Relaxed surfaces of ScTa4C4 (I4/m)

Miller indices refer to the conventional cell with roughly a = 7.2 Å, c = 4.4 Å. A slab's termination, or an adsorbate's site, needn't be the most stable one. Unless it was free, the lattice is the bulk crystal's, which may come from another functional.

A (001) slab (16 C, 4 Sc and 16 Ta atoms), relaxed in r2SCAN:
36
Lattice="7.1444 0 0 0 7.1444 0 0 0 21.5269" pbc="T T F"
Sc 0 0 7.371
C 4.941 0.76 7.37
C 0.76 2.203 7.37
C 6.385 4.941 7.37
C 2.203 6.385 7.37
Ta 2.742 1.286 7.586
Ta 5.858 2.742 7.586
Ta 1.286 4.402 7.586
Ta 4.402 5.858 7.586
C 2.846 1.391 9.647
C 5.754 2.846 9.647
Sc 3.572 3.572 9.642
C 1.391 4.299 9.647
C 4.299 5.754 9.647
Ta 4.913 0.796 9.705
Ta 0.796 2.232 9.705
Ta 6.348 4.913 9.705
Ta 2.232 6.348 9.705
Ta 2.776 1.341 11.821
Ta 5.804 2.776 11.821
Ta 1.341 4.368 11.821
Ta 4.368 5.804 11.821
Sc 0 0 11.885
C 4.963 0.726 11.88
C 0.726 2.181 11.88
C 6.418 4.963 11.88
C 2.181 6.418 11.88
Ta 4.858 0.83 13.941
Ta 0.83 2.286 13.941
Ta 6.315 4.858 13.941
Ta 2.286 6.315 13.941
C 2.812 1.369 14.157
C 5.776 2.812 14.157
Sc 3.572 3.572 14.156
C 1.369 4.332 14.157
C 4.332 5.776 14.157

A (001) slab with O added as an adsorbate (16 C, 1 O, 4 Sc and 16 Ta atoms), relaxed in r2SCAN with the first 18 atoms held:
37
Lattice="7.1444 0 0 0 7.1444 0 0 0 21.5269" pbc="T T F"
Sc 0 0 6.121
C 4.941 0.76 6.12
C 0.76 2.203 6.12
C 6.385 4.941 6.12
C 2.203 6.385 6.12
Ta 2.742 1.286 6.336
Ta 5.858 2.742 6.336
Ta 1.286 4.402 6.336
Ta 4.402 5.858 6.336
C 2.846 1.391 8.397
C 5.754 2.846 8.397
Sc 3.572 3.572 8.392
C 1.391 4.299 8.397
C 4.299 5.754 8.397
Ta 4.913 0.796 8.455
Ta 0.796 2.232 8.455
Ta 6.348 4.913 8.455
Ta 2.232 6.348 8.455
Sc 0 0 10.649
C 4.973 0.721 10.632
Ta 2.791 1.347 10.572
C 0.721 2.171 10.632
Ta 5.797 2.792 10.571
Ta 1.347 4.353 10.572
C 6.423 4.973 10.632
Ta 4.353 5.797 10.571
C 2.172 6.423 10.632
Ta 4.885 0.822 12.681
Ta 0.821 2.262 12.681
Ta 6.321 4.88 12.682
Ta 2.267 6.322 12.682
O 7.136 0.007 12.788
C 2.831 1.371 12.904
C 5.772 2.833 12.902
Sc 3.571 3.57 12.895
C 1.372 4.314 12.904
C 4.312 5.771 12.903
